Relaxed crystal structures

BiNbO4 (Pnna), relaxed in PBEsol:
{"group": "Pnna", "cell": {"a": 5.695, "b": 11.663, "c": 4.991}, "sites": [["Bi", "4c", 0.25, 0, 0.2228], ["Nb", "4d", 0.6486, 0.25, 0.25], ["O", "8e", 0.0807, 0.0989, 0.9149], ["O", "8e", 0.1442, 0.6932, 0.0059]]}

RbNbO3 (R3m), relaxed in PBEsol:
{"group": "R3m", "cell": {"a": 5.74, "c": 7.057}, "sites": [["Rb", "3a", 0, 0, 0.005], ["Nb", "3a", 0, 0, 0.4889], ["O", "9b", 0.164, 0.328, 0.354]]}

Hg2Nb2O7 (Fd-3m), relaxed in PBEsol:
{"group": "Fd-3m", "origin": 2, "cell": {"a": 10.453}, "sites": [["Hg", "16d", 0.5, 0.5, 0.5], ["Nb", "16c", 0, 0, 0], ["O", "48f", 0.3152, 0.125, 0.125], ["O", "8b", 0.375, 0.375, 0.375]]}

Cd2Nb2O7 (Ima2), relaxed in PBEsol:
{"group": "Ima2", "cell": {"a": 7.312, "b": 10.369, "c": 7.371}, "sites": [["Cd", "4a", 0, 0, 0.505], ["Cd", "4b", 0.25, 0.7431, 0.2472], ["Nb", "4a", 0, 0, 0.0003], ["Nb", "4b", 0.25, 0.2554, 0.2569], ["O", "4b", 0.25, 0.3208, -0.0121], ["O", "4b", 0.25, 0.933, -0.0204], ["O", "8c", 0.0603, 0.1272, 0.1746], ["O", "8c", 0.0532, 0.1244, 0.7898], ["O", "4b", 0.25, 0.8742, 0.4899]]}
